Relaxed structures from a DFT study of the C vacancy at the C core of the basal 90° Shockley partial in SiC (P63mc)

They can include metastable forms and reference structures, such as a clean host or a free molecule. Learned potentials proposed many of the starting structures, and made any amorphous part.

The defect in the dipole's cell (C447Si448, charge +1, net moment 1 μB), relaxed in r2SCAN:
895
Lattice="19.5527 -20.1928 -1.5565 17.7566 20.1928 1.5522 0 0 12.3107" pbc="T T T"
Si 8.986 -2.384 -0.183
C 17.582 -17.964 -0.023
Si 19.37 -17.339 -0.023
C 19.456 -15.447 -0.02
Si 15.939 -14.796 -0.016
Si 21.242 -14.819 -0.023
C 15.971 -12.906 -0.013
C 21.284 -12.918 -0.019
Si 14.207 -12.278 -0.011
Si 19.512 -12.286 -0.016
Si 24.852 -12.306 -0.023
C 14.207 -10.404 -0.008
C 19.522 -10.394 -0.011
C 24.867 -10.396 -0.015
Si 12.432 -9.797 -0.008
Si 17.744 -9.766 -0.008
Si 23.085 -9.752 -0.013
Si 28.434 -9.759 -0.015
C 12.416 -7.923 -0.009
C 17.722 -7.873 -0.003
C 23.078 -7.842 -0.007
C 28.444 -7.831 -0.008
Si 8.884 -7.348 -0.021
Si 14.175 -7.287 -0.002
Si 19.492 -7.239 -0.004
Si 24.86 -7.195 -0.007
Si 30.237 -7.205 -0.017
C 8.89 -5.485 -0.041
C 14.131 -5.408 0.006
C 19.437 -5.349 0.001
C 24.831 -5.284 0
C 30.265 -5.288 -0.022
Si 10.652 -4.894 -0.006
Si 5.422 -4.793 -0.022
Si 15.875 -4.749 0.006
Si 21.202 -4.704 -0.003
Si 32.086 -4.689 -0.014
Si 26.621 -4.616 0.032
C 10.653 -3.063 0.008
C 5.52 -2.903 -0.019
C 15.763 -2.856 0.017
C 21.082 -2.809 -0.004
C 32.169 -2.783 -0.022
Si 13.976 -2.255 0.026
Si 3.801 -2.228 -0.009
Si 19.262 -2.196 0.006
Si 24.641 -2.114 0.016
Si 30.379 -2.107 -0.031
C 4.018 -0.333 0.012
C 19.045 -0.311 0.009
C 36.018 -0.302 -0.016
Si 17.229 0.312 0.028
C 26.564 -2.683 0.093
C 13.715 -0.37 0.067
Si 11.887 0.217 0.124
Si 27.168 0.538 0.373
Si 9.063 0.153 1.144
C 8.139 -2.938 1.436
Si 25.076 0.536 1.408
C 8.898 2.053 1.443
C 20.235 -17.976 1.518
Si 22.039 -17.356 1.516
C 22.12 -15.462 1.517
C 16.807 -15.432 1.521
Si 18.583 -14.806 1.518
Si 23.917 -14.844 1.512
C 13.326 -12.884 1.529
C 18.624 -12.911 1.522
C 23.954 -12.935 1.517
Si 16.857 -12.282 1.525
Si 22.178 -12.291 1.52
C 11.55 -10.412 1.532
C 16.861 -10.398 1.529
C 22.192 -10.392 1.526
C 27.541 -10.409 1.523
Si 9.774 -9.811 1.529
Si 15.087 -9.78 1.532
Si 20.409 -9.76 1.529
Si 25.761 -9.751 1.524
C 9.768 -7.942 1.52
C 15.065 -7.895 1.535
C 20.393 -7.86 1.534
C 25.764 -7.83 1.531
Si 11.537 -7.339 1.534
Si 16.827 -7.257 1.537
Si 22.169 -7.223 1.533
Si 27.551 -7.186 1.535
C 11.517 -5.477 1.541
C 6.282 -5.428 1.516
C 16.772 -5.371 1.543
C 22.119 -5.329 1.536
C 27.559 -5.267 1.547
Si 8.053 -4.855 1.489
Si 13.247 -4.794 1.545
Si 18.527 -4.725 1.54
Si 23.893 -4.674 1.537
Si 29.388 -4.655 1.532
C 2.908 -2.86 1.526
C 18.406 -2.831 1.544
C 23.774 -2.78 1.54
C 29.458 -2.758 1.531
Si 6.433 -2.261 1.492
Si 11.379 -2.331 1.55
Si 21.936 -2.173 1.539
Si 33.123 -2.173 1.521
C 6.809 -0.406 1.493
C 1.358 -0.312 1.535
C 21.686 -0.291 1.537
C 33.366 -0.28 1.495
Si 3.163 0.311 1.534
Si 19.887 0.33 1.55
Si 35.167 0.337 1.514
Si 29.928 0.394 1.522
C 3.353 2.202 1.529
Si 10.715 2.722 1.535
Si 5.172 2.812 1.515
Si 21.465 2.867 1.546
Si 31.858 2.893 1.539
C 10.666 4.634 1.539
C 5.245 4.706 1.524
C 16.059 4.71 1.55
C 21.392 4.752 1.55
C 31.921 4.779 1.54
Si 7.052 5.31 1.51
Si 12.455 5.303 1.547
Si 17.833 5.355 1.549
Si 28.424 5.456 1.549
C 7.078 7.229 1.529
C 12.437 7.217 1.545
C 17.795 7.251 1.547
C 28.425 7.321 1.546
Si 10.652 7.853 1.541
Si 16.01 7.869 1.547
Si 21.341 7.89 1.548
C 10.658 9.77 1.543
C 16.008 9.764 1.545
C 21.331 9.771 1.546
C 26.644 9.778 1.545
Si 14.23 10.402 1.545
Si 19.56 10.4 1.544
Si 24.869 10.386 1.544
C 14.256 12.309 1.546
C 19.579 12.293 1.543
C 24.87 12.258 1.538
Si 16.045 12.931 1.545
Si 21.354 12.907 1.54
C 16.104 14.826 1.544
C 21.404 14.793 1.539
Si 17.9 15.453 1.543
C 18.017 17.35 1.544
Si 16.264 17.996 1.543
C 13.155 -2.899 1.562
Si 16.603 -2.216 1.555
Si 27.663 -2.092 1.608
C 10.954 -0.465 1.647
C 16.367 -0.331 1.573
Si 14.538 0.281 1.603
C 14.368 2.173 1.565
C 19.719 2.222 1.551
C 30.083 2.288 1.557
C 24.908 2.388 1.555
Si 16.144 2.82 1.557
Si 26.66 2.991 1.604
C 26.663 4.847 1.576
Si 23.144 5.405 1.555
C 23.117 7.285 1.551
Si 26.65 7.914 1.552
C 28.157 -0.239 1.737
C 8.896 -5.479 3.043
C 5.546 -2.893 3.04
Si 8.923 -2.497 3.034
Si 24.681 -2.118 3.048
C 24.405 -0.235 3.005
C 30.823 -0.249 3.012
Si 5.89 0.268 3.017
Si 32.566 0.361 3.046
C 6.078 2.152 3.039
Si 7.92 2.724 2.98
C 7.954 4.637 3.035
C 17.577 -17.963 3.055
Si 19.366 -17.338 3.054
C 19.452 -15.446 3.057
Si 15.949 -14.783 3.062
Si 21.239 -14.818 3.054
C 15.978 -12.898 3.065
C 21.282 -12.917 3.058
Si 14.209 -12.281 3.069
Si 19.51 -12.286 3.062
Si 24.854 -12.307 3.055
C 14.209 -10.407 3.071
C 19.521 -10.394 3.067
C 24.868 -10.397 3.063
Si 12.435 -9.802 3.071
Si 17.743 -9.767 3.07
Si 23.085 -9.753 3.065
Si 28.434 -9.758 3.065
C 12.422 -7.933 3.07
C 17.721 -7.874 3.075
C 23.078 -7.843 3.07
C 28.444 -7.83 3.074
Si 8.889 -7.35 3.056
Si 14.178 -7.29 3.074
Si 19.49 -7.24 3.074
Si 24.86 -7.197 3.07
Si 30.238 -7.204 3.075
C 14.136 -5.41 3.079
C 19.434 -5.351 3.078
C 24.833 -5.287 3.072
C 30.267 -5.288 3.083
Si 10.655 -4.883 3.08
Si 5.431 -4.789 3.053
Si 15.877 -4.748 3.083
Si 21.2 -4.706 3.076
Si 32.092 -4.696 3.071
Si 26.624 -4.619 3.077
C 10.648 -2.998 3.112
C 15.763 -2.854 3.091
C 21.076 -2.814 3.077
C 32.188 -2.801 3.073
C 26.572 -2.686 3.079
Si 13.972 -2.253 3.104
Si 3.817 -2.229 3.053
Si 19.26 -2.198 3.083
Si 30.416 -2.111 3.067
C 4.056 -0.335 3.05
C 19.034 -0.314 3.081
C 36.011 -0.3 3.064
Si 0.513 0.325 3.075
Si 17.234 0.311 3.096
Si 22.549 0.361 3.055
C 11.64 2.099 3.101
C 17.062 2.204 3.092
C 22.35 2.248 3.087
C 32.712 2.255 3.071
C 27.525 2.377 3.15
Si 13.44 2.773 3.101
Si 18.819 2.844 3.087
Si 24.067 2.93 3.105
Si 34.485 2.871 3.068
Si 29.276 2.998 3.092
C 13.366 4.672 3.089
C 18.735 4.731 3.086
C 24.027 4.803 3.104
C 29.299 4.85 3.083
Si 9.755 5.277 3.072
Si 15.15 5.332 3.088
Si 20.497 5.375 3.087
Si 25.78 5.445 3.11
Si 31.069 5.434 3.08
C 9.757 7.204 3.079
C 15.118 7.236 3.086
C 20.461 7.265 3.086
C 25.768 7.312 3.095
Si 7.978 7.865 3.071
Si 13.33 7.858 3.084
Si 18.682 7.88 3.085
Si 23.993 7.905 3.089
Si 29.31 7.915 3.085
C 13.332 9.765 3.084
C 18.674 9.769 3.083
C 23.985 9.775 3.083
Si 11.554 10.419 3.082
Si 16.901 10.401 3.083
Si 22.215 10.398 3.082
C 11.572 12.343 3.085
C 16.925 12.3 3.083
C 22.228 12.284 3.079
Si 18.706 12.923 3.081
Si 24.002 12.881 3.075
Si 13.37 12.952 3.083
C 18.766 14.814 3.08
C 13.418 14.852 3.082
Si 20.55 15.438 3.077
Si 15.228 15.469 3.082
C 15.337 17.367 3.08
Si 18.924 17.985 3.082
C 13.647 -0.374 3.152
Si 11.741 0.196 3.213
Si 27.875 0.564 3.444
Si 8.416 0.217 4.513
Si 29.971 0.539 4.47
C 8.811 2.062 4.507
C 20.235 -17.976 4.588
Si 22.037 -17.355 4.586
C 22.119 -15.461 4.589
C 16.804 -15.434 4.599
Si 18.582 -14.808 4.598
Si 23.916 -14.843 4.584
C 13.323 -12.891 4.608
C 18.623 -12.912 4.601
C 23.953 -12.935 4.591
Si 16.857 -12.282 4.605
Si 22.177 -12.29 4.597
C 11.552 -10.414 4.61
C 16.861 -10.398 4.609
C 22.192 -10.391 4.603
C 27.54 -10.408 4.6
Si 9.776 -9.815 4.606
Si 15.087 -9.778 4.61
Si 20.41 -9.758 4.606
Si 25.762 -9.75 4.602
C 9.771 -7.949 4.595
C 15.065 -7.894 4.614
C 20.394 -7.858 4.611
C 25.763 -7.828 4.609
Si 11.54 -7.344 4.607
Si 16.827 -7.258 4.614
Si 22.171 -7.22 4.61
Si 27.546 -7.176 4.614
C 6.267 -5.45 4.593
C 11.526 -5.481 4.613
C 16.773 -5.372 4.62
C 22.126 -5.323 4.613
C 27.537 -5.242 4.626
Si 8.035 -4.894 4.587
Si 13.264 -4.81 4.626
Si 18.527 -4.726 4.618
Si 23.904 -4.666 4.61
Si 29.342 -4.603 4.608
C 8.081 -3.017 4.561
C 2.917 -2.854 4.596
C 13.203 -2.928 4.646
C 18.407 -2.833 4.622
C 23.807 -2.764 4.603
C 29.34 -2.63 4.603
Si 6.4 -2.295 4.592
Si 16.609 -2.218 4.63
Si 21.947 -2.171 4.609
Si 33.134 -2.174 4.602
C 6.667 -0.397 4.6
C 1.394 -0.313 4.61
C 16.386 -0.333 4.633
C 21.686 -0.291 4.586
C 33.367 -0.282 4.6
Si 3.223 0.304 4.615
Si 19.884 0.329 4.61
Si 35.165 0.339 4.605
Si 25.115 0.388 4.604
C 3.377 2.193 4.609
C 14.386 2.175 4.635
C 19.713 2.221 4.625
C 24.955 2.286 4.636
C 30.141 2.39 4.62
Si 10.7 2.69 4.618
Si 5.201 2.789 4.602
Si 16.154 2.823 4.631
Si 21.458 2.866 4.623
Si 31.891 2.935 4.613
C 10.653 4.615 4.62
C 5.256 4.69 4.604
C 16.065 4.712 4.627
C 21.389 4.753 4.625
C 31.94 4.808 4.616
Si 7.06 5.299 4.588
Si 12.452 5.296 4.625
Si 17.836 5.357 4.625
Si 23.137 5.418 4.631
Si 28.424 5.446 4.632
C 7.08 7.223 4.605
C 12.434 7.213 4.623
C 17.797 7.253 4.624
C 23.113 7.293 4.627
C 28.425 7.315 4.626
Si 10.652 7.855 4.618
Si 16.012 7.871 4.623
Si 21.339 7.893 4.624
Si 26.651 7.912 4.63
C 10.658 9.772 4.62
C 16.008 9.766 4.622
C 21.33 9.773 4.621
C 26.645 9.775 4.622
Si 14.231 10.405 4.621
Si 19.56 10.402 4.621
Si 24.87 10.385 4.62
C 14.256 12.312 4.622
C 19.581 12.295 4.619
C 24.872 12.261 4.615
Si 16.045 12.932 4.621
Si 21.357 12.909 4.618
C 16.104 14.827 4.62
C 21.411 14.797 4.614
Si 17.9 15.455 4.618
C 18.017 17.353 4.619
Si 16.262 17.997 4.62
Si 11.45 -2.387 4.683
Si 27.38 -2.063 4.674
Si 14.573 0.283 4.652
Si 26.666 2.972 4.677
C 26.66 4.834 4.651
C 26.892 -0.231 4.8
C 11.028 -0.558 4.901
C 9.527 -0.591 5.643
Si 8.998 -2.413 6.048
C 17.581 -17.965 6.129
Si 19.369 -17.34 6.128
C 19.455 -15.448 6.133
Si 15.939 -14.796 6.139
Si 21.241 -14.819 6.13
C 15.972 -12.906 6.143
C 21.284 -12.918 6.135
Si 14.207 -12.279 6.145
Si 19.512 -12.286 6.139
Si 24.852 -12.304 6.131
C 14.208 -10.406 6.148
C 19.522 -10.394 6.144
C 24.867 -10.395 6.139
Si 17.744 -9.766 6.147
Si 23.084 -9.752 6.142
Si 28.434 -9.758 6.14
C 23.077 -7.842 6.148
C 28.444 -7.83 6.147
Si 8.889 -7.366 6.134
Si 24.859 -7.195 6.148
Si 30.238 -7.204 6.138
C 8.902 -5.514 6.116
C 30.265 -5.288 6.133
Si 5.417 -4.809 6.131
Si 32.086 -4.689 6.141
C 5.511 -2.916 6.119
C 32.169 -2.783 6.133
Si 3.804 -2.235 6.144
Si 30.379 -2.107 6.124
C 24.229 -0.26 6.108
C 36.025 -0.302 6.132
C 30.646 -0.216 6.076
Si 0.515 0.325 6.139
Si 22.484 0.352 6.136
Si 32.499 0.371 6.118
C 32.699 2.256 6.149
Si 7.949 2.728 6.112
Si 34.481 2.868 6.148
C 7.96 4.642 6.125
Si 7.978 7.867 6.147
Si 12.433 -9.8 6.151
C 12.419 -7.927 6.153
C 17.722 -7.873 6.152
Si 14.178 -7.291 6.157
Si 19.491 -7.239 6.151
C 14.138 -5.412 6.167
C 19.437 -5.349 6.155
C 24.83 -5.284 6.155
Si 10.66 -4.909 6.164
Si 15.882 -4.752 6.164
Si 21.202 -4.704 6.152
Si 26.62 -4.616 6.188
C 10.672 -3.078 6.188
C 15.781 -2.86 6.175
C 21.083 -2.809 6.151
C 26.564 -2.683 6.248
Si 14.005 -2.258 6.187
Si 19.263 -2.197 6.159
Si 24.64 -2.114 6.171
C 13.788 -0.37 6.208
C 4.088 -0.342 6.181
C 19.045 -0.312 6.161
Si 5.955 0.249 6.231
Si 17.23 0.311 6.177
C 6.105 2.14 6.158
C 11.689 2.117 6.162
C 17.059 2.203 6.173
C 22.34 2.248 6.158
C 27.512 2.354 6.229
Si 13.467 2.795 6.169
Si 18.819 2.841 6.167
Si 24.062 2.935 6.159
Si 29.267 2.945 6.175
C 13.379 4.687 6.165
C 18.736 4.73 6.165
C 24.024 4.804 6.162
C 29.292 4.819 6.169
Si 9.761 5.286 6.152
Si 15.159 5.34 6.164
Si 20.497 5.374 6.165
Si 25.78 5.442 6.184
Si 31.063 5.422 6.158
C 9.758 7.21 6.156
C 15.122 7.24 6.162
C 20.462 7.265 6.163
C 25.768 7.311 6.171
Si 13.334 7.861 6.16
Si 18.682 7.88 6.163
Si 23.993 7.904 6.166
Si 29.311 7.915 6.163
C 13.335 9.765 6.159
C 18.674 9.769 6.16
C 23.985 9.773 6.16
Si 11.557 10.416 6.16
Si 16.9 10.401 6.161
Si 22.213 10.393 6.16
C 11.578 12.332 6.163
C 16.925 12.301 6.159
C 22.223 12.277 6.156
Si 13.373 12.949 6.163
Si 18.706 12.923 6.158
Si 23.994 12.868 6.153
C 13.424 14.849 6.164
C 18.767 14.815 6.156
Si 20.553 15.439 6.152
Si 15.231 15.467 6.16
C 15.343 17.365 6.159
Si 18.931 17.985 6.155
Si 12.007 0.227 6.267
Si 27.168 0.537 6.528
Si 9.435 0.208 7.432
Si 8.034 -4.891 7.635
C 8.075 -3.043 7.553
C 33.367 -0.281 7.647
Si 25.075 0.536 7.563
C 8.972 2.094 7.582
C 20.23 -17.978 7.668
Si 22.032 -17.355 7.665
C 22.118 -15.461 7.668
C 16.807 -15.433 7.676
Si 18.584 -14.807 7.673
Si 23.914 -14.84 7.662
C 13.326 -12.885 7.684
C 18.624 -12.912 7.678
C 23.953 -12.933 7.669
Si 16.858 -12.282 7.681
Si 22.177 -12.29 7.674
C 11.551 -10.415 7.689
C 16.862 -10.399 7.685
C 22.191 -10.391 7.681
C 27.54 -10.408 7.678
Si 9.775 -9.814 7.687
Si 15.087 -9.781 7.688
Si 20.409 -9.759 7.684
Si 25.761 -9.751 7.679
C 9.77 -7.948 7.68
C 15.067 -7.897 7.693
C 20.392 -7.86 7.689
C 25.764 -7.83 7.686
Si 11.537 -7.337 7.697
Si 16.828 -7.258 7.693
Si 22.168 -7.223 7.688
Si 27.551 -7.186 7.691
C 6.261 -5.456 7.671
C 11.519 -5.475 7.708
C 16.776 -5.372 7.701
C 22.119 -5.328 7.692
C 27.559 -5.266 7.703
Si 13.252 -4.795 7.705
Si 18.53 -4.726 7.697
Si 23.893 -4.673 7.692
Si 29.388 -4.655 7.687
C 2.901 -2.866 7.675
C 13.178 -2.902 7.722
C 18.413 -2.832 7.702
C 23.773 -2.779 7.695
C 29.458 -2.758 7.686
Si 6.379 -2.359 7.672
Si 11.414 -2.319 7.719
Si 16.615 -2.217 7.715
Si 21.935 -2.173 7.695
Si 33.124 -2.173 7.675
C 1.356 -0.314 7.677
C 16.387 -0.332 7.731
C 21.684 -0.291 7.693
Si 3.16 0.308 7.683
Si 19.883 0.329 7.706
Si 35.167 0.337 7.664
Si 29.928 0.394 7.677
C 3.354 2.198 7.679
C 14.377 2.177 7.723
C 19.717 2.222 7.706
C 30.083 2.288 7.712
C 24.907 2.388 7.711
Si 5.176 2.804 7.675
Si 10.756 2.764 7.688
Si 16.15 2.823 7.714
Si 21.463 2.866 7.701
Si 31.858 2.893 7.695
C 5.247 4.701 7.676
C 10.687 4.661 7.695
C 16.064 4.713 7.706
C 21.391 4.751 7.705
C 26.663 4.847 7.731
C 31.921 4.779 7.696
Si 7.052 5.313 7.663
Si 12.47 5.319 7.703
Si 17.835 5.357 7.704
Si 23.144 5.405 7.71
Si 28.425 5.456 7.704
C 7.077 7.231 7.681
C 12.443 7.227 7.7
C 17.797 7.252 7.702
C 23.117 7.285 7.706
C 28.425 7.321 7.701
Si 10.655 7.856 7.697
Si 16.012 7.871 7.702
Si 21.34 7.889 7.702
Si 26.65 7.913 7.708
C 10.659 9.773 7.698
C 16.008 9.766 7.7
C 21.33 9.769 7.699
C 26.645 9.776 7.7
Si 14.231 10.403 7.7
Si 19.559 10.399 7.699
Si 24.868 10.382 7.699
C 14.256 12.31 7.701
C 19.577 12.291 7.697
C 24.869 12.253 7.692
Si 16.045 12.931 7.699
Si 21.351 12.902 7.695
C 16.105 14.826 7.698
C 21.4 14.788 7.691
Si 17.901 15.453 7.695
C 18.019 17.35 7.692
Si 16.266 17.996 7.694
Si 27.663 -2.092 7.763
C 11.176 -0.424 7.793
Si 14.572 0.285 7.763
Si 26.66 2.991 7.76
C 6.758 -0.521 7.868
C 28.157 -0.239 7.892
C 8.271 -0.536 8.63
Si 8.811 -2.363 9.089
Si 7.931 2.73 9.13
C 17.577 -17.964 9.211
Si 19.366 -17.34 9.209
C 19.453 -15.447 9.212
Si 15.95 -14.783 9.217
Si 21.239 -14.818 9.208
C 15.978 -12.899 9.221
C 21.283 -12.917 9.213
Si 14.209 -12.281 9.225
Si 19.511 -12.286 9.217
Si 24.854 -12.306 9.209
C 14.209 -10.407 9.227
C 19.521 -10.394 9.223
C 24.868 -10.396 9.217
Si 12.435 -9.802 9.228
Si 17.743 -9.767 9.226
Si 23.085 -9.753 9.22
Si 28.434 -9.758 9.221
C 12.423 -7.933 9.229
C 17.722 -7.874 9.231
C 23.078 -7.843 9.226
C 28.444 -7.83 9.23
Si 8.886 -7.346 9.213
Si 14.178 -7.289 9.231
Si 19.491 -7.24 9.23
Si 24.86 -7.197 9.225
Si 30.238 -7.205 9.231
C 8.884 -5.484 9.194
C 14.138 -5.41 9.237
C 19.435 -5.351 9.235
C 24.833 -5.287 9.227
C 30.267 -5.288 9.238
Si 5.411 -4.817 9.217
Si 10.624 -4.841 9.224
Si 15.879 -4.748 9.24
Si 21.2 -4.706 9.232
Si 32.093 -4.696 9.226
Si 26.624 -4.619 9.232
C 5.499 -2.937 9.214
C 10.576 -2.943 9.237
C 21.077 -2.814 9.234
C 32.189 -2.801 9.228
C 26.572 -2.686 9.235
Si 3.787 -2.243 9.215
Si 19.261 -2.198 9.242
Si 24.681 -2.118 9.203
Si 30.417 -2.111 9.222
C 3.967 -0.344 9.225
C 19.035 -0.314 9.242
C 36.005 -0.301 9.214
C 24.404 -0.235 9.161
C 30.824 -0.249 9.166
Si 5.753 0.249 9.245
Si 0.503 0.324 9.222
Si 22.548 0.361 9.211
Si 32.568 0.36 9.2
C 6.061 2.139 9.194
C 22.349 2.248 9.243
C 32.712 2.254 9.226
Si 18.819 2.844 9.245
Si 34.486 2.87 9.222
Si 29.276 2.997 9.247
C 7.95 4.646 9.181
C 13.373 4.681 9.245
C 18.736 4.731 9.243
C 29.299 4.85 9.238
Si 9.756 5.283 9.226
Si 15.154 5.336 9.246
Si 20.497 5.375 9.243
Si 31.07 5.434 9.236
C 9.757 7.208 9.234
C 15.12 7.239 9.241
C 20.461 7.265 9.241
Si 7.978 7.866 9.225
Si 13.333 7.861 9.242
Si 18.682 7.88 9.241
Si 23.993 7.904 9.245
Si 29.311 7.913 9.241
C 13.333 9.767 9.24
C 18.673 9.767 9.238
C 23.984 9.772 9.239
Si 11.554 10.42 9.238
Si 16.9 10.4 9.239
Si 22.212 10.391 9.238
C 11.572 12.344 9.24
C 16.923 12.299 9.238
C 22.22 12.273 9.234
Si 18.703 12.92 9.236
Si 23.992 12.866 9.231
Si 13.37 12.952 9.238
C 18.762 14.811 9.234
C 13.418 14.852 9.237
Si 20.545 15.431 9.231
Si 15.229 15.468 9.236
C 15.338 17.367 9.233
Si 18.92 17.982 9.231
C 15.772 -2.854 9.251
Si 13.986 -2.249 9.265
C 13.696 -0.368 9.323
Si 17.234 0.312 9.262
C 11.656 2.12 9.263
C 17.061 2.204 9.252
C 27.525 2.376 9.305
Si 13.449 2.784 9.263
Si 24.067 2.93 9.261
C 24.027 4.802 9.26
Si 25.78 5.444 9.265
C 25.768 7.312 9.251
Si 11.828 0.224 9.38
Si 27.876 0.564 9.599
Si 8.3 0.216 10.423
Si 29.972 0.539 10.625
C 20.232 -17.976 10.747
Si 22.033 -17.353 10.744
C 22.118 -15.459 10.745
Si 23.915 -14.84 10.739
C 23.953 -12.933 10.747
Si 8.019 -4.869 10.723
C 8.051 -3.008 10.674
Si 6.371 -2.288 10.746
C 21.686 -0.291 10.743
C 8.776 2.079 10.662
Si 5.181 2.803 10.747
Si 7.057 5.3 10.741
C 16.805 -15.435 10.755
Si 18.583 -14.809 10.753
C 13.322 -12.891 10.763
C 18.624 -12.912 10.757
Si 16.857 -12.282 10.761
Si 22.177 -12.29 10.752
C 11.55 -10.412 10.765
C 16.862 -10.398 10.765
C 22.192 -10.391 10.759
C 27.539 -10.41 10.756
Si 9.774 -9.809 10.763
Si 15.087 -9.778 10.766
Si 20.41 -9.759 10.762
Si 25.761 -9.751 10.758
C 9.767 -7.941 10.754
C 15.066 -7.893 10.77
C 20.394 -7.858 10.767
C 25.763 -7.828 10.764
Si 11.534 -7.33 10.757
Si 16.827 -7.257 10.771
Si 22.171 -7.22 10.766
Si 27.546 -7.177 10.769
C 6.26 -5.457 10.753
C 11.512 -5.464 10.754
C 16.773 -5.371 10.777
C 22.126 -5.323 10.769
C 27.537 -5.243 10.782
Si 13.252 -4.802 10.774
Si 18.527 -4.725 10.775
Si 23.904 -4.666 10.766
Si 29.342 -4.603 10.764
C 2.904 -2.861 10.761
C 13.179 -2.919 10.788
C 18.406 -2.832 10.781
C 23.808 -2.764 10.759
C 29.341 -2.63 10.759
Si 11.416 -2.366 10.801
Si 16.607 -2.217 10.791
Si 21.948 -2.17 10.765
Si 33.134 -2.174 10.758
Si 27.38 -2.063 10.83
C 6.558 -0.393 10.778
C 1.352 -0.314 10.768
C 16.382 -0.331 10.804
C 33.367 -0.282 10.755
Si 3.156 0.306 10.776
Si 14.566 0.286 10.832
Si 19.885 0.329 10.769
Si 35.165 0.337 10.761
Si 25.115 0.388 10.759
C 3.356 2.196 10.76
C 14.382 2.177 10.801
C 19.714 2.222 10.782
C 24.955 2.286 10.791
C 30.141 2.39 10.775
Si 10.667 2.684 10.769
Si 16.152 2.823 10.792
Si 21.458 2.867 10.779
Si 31.892 2.935 10.769
Si 26.667 2.972 10.833
C 10.647 4.616 10.773
C 5.248 4.7 10.753
C 16.064 4.712 10.784
C 21.389 4.753 10.781
C 26.66 4.833 10.807
C 31.941 4.807 10.772
Si 12.447 5.294 10.78
Si 17.836 5.357 10.782
Si 23.138 5.417 10.787
Si 28.424 5.445 10.788
C 7.079 7.224 10.76
C 12.433 7.213 10.778
C 17.797 7.252 10.78
C 23.113 7.293 10.784
C 28.425 7.314 10.782
Si 10.651 7.855 10.774
Si 16.012 7.87 10.78
Si 21.338 7.892 10.781
Si 26.651 7.913 10.787
C 10.658 9.772 10.776
C 16.008 9.766 10.778
C 21.328 9.77 10.777
C 26.644 9.775 10.779
Si 14.231 10.404 10.778
Si 19.558 10.398 10.777
Si 24.869 10.384 10.777
C 14.255 12.312 10.778
C 19.575 12.289 10.775
C 24.869 12.257 10.771
Si 16.044 12.931 10.777
Si 21.348 12.9 10.773
C 16.103 14.826 10.775
C 21.394 14.782 10.77
Si 17.899 15.453 10.774
C 18.015 17.352 10.773
Si 16.26 17.996 10.773
C 10.986 -0.537 11.011
C 26.892 -0.231 10.955
C 9.436 -0.566 11.63
C 30.646 -0.216 12.232
Si 7.909 2.723 12.237
C 24.23 -0.259 12.263
Si 0.504 0.325 12.305
Si 5.853 0.275 12.326
Si 22.485 0.352 12.291
Si 32.501 0.371 12.274
C 11.655 2.108 12.324
C 6.061 2.162 12.293
C 17.059 2.204 12.331
C 22.341 2.248 12.313
C 32.7 2.256 12.305
Si 13.444 2.785 12.327
Si 18.819 2.842 12.324
Si 24.062 2.935 12.314
Si 29.267 2.945 12.33
Si 34.482 2.867 12.305
C 7.95 4.64 12.283
C 13.368 4.679 12.32
C 18.735 4.73 12.321
C 24.025 4.804 12.318
C 29.292 4.819 12.324
Si 9.752 5.278 12.306
Si 15.151 5.335 12.32
Si 20.497 5.374 12.321
Si 25.78 5.442 12.339
Si 31.063 5.423 12.313
C 9.756 7.205 12.312
C 15.119 7.237 12.318
C 20.461 7.264 12.32
C 25.768 7.31 12.327
Si 7.977 7.865 12.303
Si 13.331 7.856 12.316
Si 18.681 7.879 12.319
Si 23.993 7.904 12.322
Si 29.31 7.917 12.318
C 13.334 9.762 12.316
C 18.674 9.767 12.317
C 23.985 9.773 12.317
Si 11.556 10.414 12.316
Si 16.9 10.4 12.317
Si 22.212 10.392 12.316
C 11.578 12.332 12.318
C 16.923 12.299 12.316
C 22.22 12.274 12.312
Si 13.373 12.949 12.318
Si 18.704 12.921 12.314
Si 23.992 12.868 12.31
C 13.424 14.848 12.32
C 18.762 14.813 12.313
Si 20.547 15.434 12.311
Si 15.231 15.467 12.316
C 15.344 17.366 12.315
Si 18.92 17.983 12.315
C 27.513 2.354 12.384
